Relaxed point defects in FePtSi (Pnma)

Each is one defect in a periodic cell, named by the atoms that it adds and removes. Nearby atoms may have rearranged, and its site needn't be the most stable one. Unless it was free, the lattice is the bulk crystal's, which may come from another functional.

One Fe vacancy (Fe15Pt16Si16, net moment 2.4 μB), relaxed in r2SCAN:
47
Lattice="-6.001 0 7.2291 6.001 0 7.2291 6.001 7.5984 0" pbc="T T T"
Pt 0.918 0.95 0.482
Si 4.434 4.76 0.842
Fe 2.788 2.848 1.246
Fe 5.789 6.675 2.361
Si 1.413 0.95 2.804
Pt 3.918 4.768 3.125
Pt 2.085 2.841 4.079
Pt 2.065 6.645 4.085
Pt 8.086 6.657 4.079
Si -1.457 2.831 4.469
Si 4.531 2.851 4.455
Si 4.544 6.667 4.469
Fe 0.196 4.716 4.859
Fe 6.197 4.782 4.859
Fe -2.778 0.95 5.964
Fe 3.191 0.95 5.962
Fe 3.182 4.728 5.966
Si 1.499 2.838 6.345
Si 7.5 6.66 6.345
Si 7.541 2.852 6.37
Si 1.54 6.646 6.37
Pt 5.078 2.841 6.738
Pt -0.939 2.869 6.746
Pt 5.062 6.629 6.746
Pt 0.917 0.95 7.697
Pt 0.902 4.749 7.71
Pt 6.903 4.749 7.71
Si -1.534 0.95 8.064
Si 4.446 0.95 8.09
Si 4.434 4.738 8.071
Fe 2.775 2.848 8.471
Fe 2.788 6.65 8.475
Fe 8.776 6.65 8.471
Fe 5.789 2.823 9.59
Fe -0.222 2.853 9.585
Fe 5.779 6.645 9.585
Si 1.434 0.95 9.985
Si 7.447 4.737 9.99
Si 1.446 4.761 9.99
Pt -2.099 0.95 10.342
Pt 3.906 0.95 10.382
Pt 3.918 4.73 10.354
Pt 2.065 2.853 11.315
Si 4.531 6.647 11.685
Fe 0.189 0.95 12.085
Fe 3.182 4.77 13.195
Pt 5.078 6.657 13.968
